Relaxed surfaces of GeVO4 (Cmmm)

Miller indices refer to the conventional cell with roughly a = 6.4 Å, b = 6.3 Å, c = 2.9 Å. A slab's termination, or an adsorbate's site, needn't be the most stable one. Unless it was free, the lattice is the bulk crystal's, which may come from another functional.

A (100) slab with H2O added as an adsorbate (6 Ge, 2 H, 25 O and 6 V atoms), relaxed in r2SCAN+U with the first 12 atoms held:
39
Lattice="5.8269 0 0 0 6.2757 0 0 0 23.3543" pbc="T T F"
O 0.098 0.001 6.096
O 3.012 0.001 6.096
O 1.486 1.988 7.087
O 4.399 1.988 7.087
O 1.486 4.291 7.085
O 4.4 4.291 7.085
V 1.421 0.002 7.156
V 4.334 0.002 7.156
Ge 0.028 3.14 7.387
Ge 2.942 3.14 7.387
O 2.873 0 8.569
O 5.787 0 8.57
O 0 3.118 9.171
O 2.917 3.117 9.166
V 1.47 3.13 10.439
V 4.347 3.129 10.44
O 1.454 5.01 10.402
O 4.36 5.012 10.411
Ge 2.908 6.259 10.426
Ge 5.823 6.257 10.414
O 1.453 1.239 10.456
O 4.369 1.238 10.463
O 2.896 3.157 11.729
O 5.819 3.182 11.652
O 0.041 6.182 12.289
O 2.933 6.196 12.296
Ge 5.783 3.11 13.417
O 1.366 1.925 13.627
O 4.366 1.923 13.616
Ge 2.881 3.085 13.574
V 1.46 6.232 13.662
V 4.401 6.233 13.685
O 1.408 4.246 13.834
O 4.352 4.248 13.791
O 2.786 0.08 14.789
O 5.708 6.263 14.776
H 2.845 1.677 15.578
O 2.919 2.668 15.634
H 2.103 2.992 16.035

A (100) slab with H2O added as an adsorbate (6 Ge, 2 H, 25 O and 6 V atoms), relaxed in r2SCAN+U with the first 12 atoms held:
39
Lattice="5.8269 0 0 0 6.2757 0 0 0 23.3543" pbc="T T F"
O 0.098 0.001 6.096
O 3.012 0.001 6.096
O 1.486 1.988 7.087
O 4.399 1.988 7.087
O 1.486 4.291 7.085
O 4.4 4.291 7.085
V 1.421 0.002 7.156
V 4.334 0.002 7.156
Ge 0.028 3.14 7.387
Ge 2.942 3.14 7.387
O 2.873 0 8.569
O 5.787 0 8.57
O 0.002 3.131 9.178
O 2.925 3.128 9.169
O 1.451 1.24 10.442
O 1.459 5.022 10.418
O 4.348 5.026 10.44
Ge 2.902 6.269 10.408
Ge 5.817 6.258 10.397
O 4.357 1.236 10.464
V 1.497 3.13 10.46
V 4.339 3.131 10.464
O 0.008 3.17 11.637
O 2.907 3.142 11.77
O 0.027 6.242 12.272
O 2.886 6.238 12.319
Ge 5.819 3.127 13.404
V 1.482 6.255 13.517
O 1.389 1.912 13.613
O 4.432 1.93 13.616
Ge 2.934 3.106 13.734
O 4.413 4.298 13.704
V 4.511 6.268 13.747
O 1.416 4.306 13.76
O 5.814 6.229 14.798
O 2.907 0.1 14.869
H 2.853 0.931 15.39
O 2.975 2.836 15.53
H 2.326 3.384 15.981

A (100) slab with NH3 added as an adsorbate (6 Ge, 3 H, 1 N, 24 O and 6 V atoms), relaxed in r2SCAN+U with the first 12 atoms held:
40
Lattice="5.8269 0 0 0 6.2757 0 0 0 23.3543" pbc="T T F"
O 0.098 0.001 6.096
O 3.012 0.001 6.096
O 1.486 1.988 7.087
O 4.399 1.988 7.087
O 1.486 4.291 7.085
O 4.4 4.291 7.085
V 1.421 0.002 7.156
V 4.334 0.002 7.156
Ge 0.028 3.14 7.387
Ge 2.942 3.14 7.387
O 2.873 0 8.569
O 5.787 0 8.57
O 0.002 3.129 9.179
O 2.924 3.123 9.169
O 1.455 1.24 10.445
O 1.46 5.02 10.415
O 4.346 5.025 10.438
Ge 2.904 6.27 10.407
Ge 5.818 6.258 10.399
O 4.36 1.235 10.468
V 1.501 3.133 10.462
V 4.335 3.132 10.463
O 0.006 3.175 11.631
O 2.908 3.145 11.779
O 0.031 6.227 12.274
O 2.891 6.229 12.318
Ge 5.819 3.114 13.39
V 1.491 6.229 13.521
O 1.38 1.908 13.617
O 4.437 1.918 13.607
Ge 2.925 3.081 13.755
O 1.411 4.3 13.753
O 4.423 4.278 13.756
V 4.511 6.254 13.753
O 5.814 6.239 14.807
O 2.909 0.102 14.864
H 2.864 0.989 15.355
N 2.891 2.733 15.614
H 3.701 3.137 16.073
H 2.077 3.154 16.05

A (100) slab with NH3 added as an adsorbate (6 Ge, 3 H, 1 N, 24 O and 6 V atoms), relaxed in r2SCAN+U with the first 12 atoms held:
40
Lattice="5.8269 0 0 0 6.2757 0 0 0 23.3543" pbc="T T F"
O 0.098 0.001 6.096
O 3.012 0.001 6.096
O 1.486 1.988 7.087
O 4.399 1.988 7.087
O 1.486 4.291 7.085
O 4.4 4.291 7.085
V 1.421 0.002 7.156
V 4.334 0.002 7.156
Ge 0.028 3.14 7.387
Ge 2.942 3.14 7.387
O 2.873 0 8.569
O 5.787 0 8.57
O 0.002 3.132 9.17
O 2.915 3.132 9.165
O 1.454 1.247 10.441
O 4.363 1.247 10.442
V 1.474 3.135 10.439
V 4.342 3.135 10.438
O 1.455 5.019 10.423
O 4.36 5.019 10.424
Ge 2.908 6.27 10.425
Ge 5.822 6.269 10.415
O 5.816 3.153 11.641
O 2.899 3.143 11.739
O 0.029 6.244 12.286
O 2.941 6.247 12.297
Ge 5.786 3.128 13.399
Ge 2.875 3.119 13.595
O 1.368 1.956 13.692
O 4.372 1.955 13.685
V 1.463 6.261 13.677
V 4.403 6.261 13.67
O 1.382 4.286 13.751
O 4.368 4.283 13.753
O 2.789 0.021 14.786
O 5.704 6.269 14.785
N 2.865 2.953 15.666
H 2.8 1.951 15.847
H 3.716 3.335 16.06
H 2.068 3.446 16.05

A (100) slab (6 Ge, 24 O and 6 V atoms), relaxed in r2SCAN+U with the first 12 atoms held:
36
Lattice="5.8269 0 0 0 6.2757 0 0 0 23.3543" pbc="T T F"
O 0.098 0.001 6.096
O 3.012 0.001 6.096
O 1.486 1.988 7.087
O 4.399 1.988 7.087
O 1.486 4.291 7.085
O 4.4 4.291 7.085
V 1.421 0.002 7.156
V 4.334 0.002 7.156
Ge 0.028 3.14 7.387
Ge 2.942 3.14 7.387
O 2.873 0 8.569
O 5.787 0 8.57
O 0.002 3.138 9.165
O 2.915 3.138 9.165
Ge 2.909 0.002 10.427
Ge 5.822 0.002 10.427
O 1.452 1.258 10.428
O 4.365 1.258 10.428
V 1.451 3.141 10.428
V 4.364 3.14 10.427
O 1.452 5.02 10.426
O 4.365 5.02 10.427
O 2.9 3.139 11.69
O 5.814 3.14 11.69
O 0.03 6.274 12.284
O 2.943 6.274 12.284
Ge 2.873 3.137 13.469
Ge 5.786 3.137 13.469
V 1.478 6.275 13.697
V 4.392 6.275 13.698
O 1.415 1.986 13.768
O 4.328 1.986 13.768
O 1.415 4.289 13.77
O 4.329 4.289 13.771
O 2.803 0.001 14.757
O 5.718 0 14.757
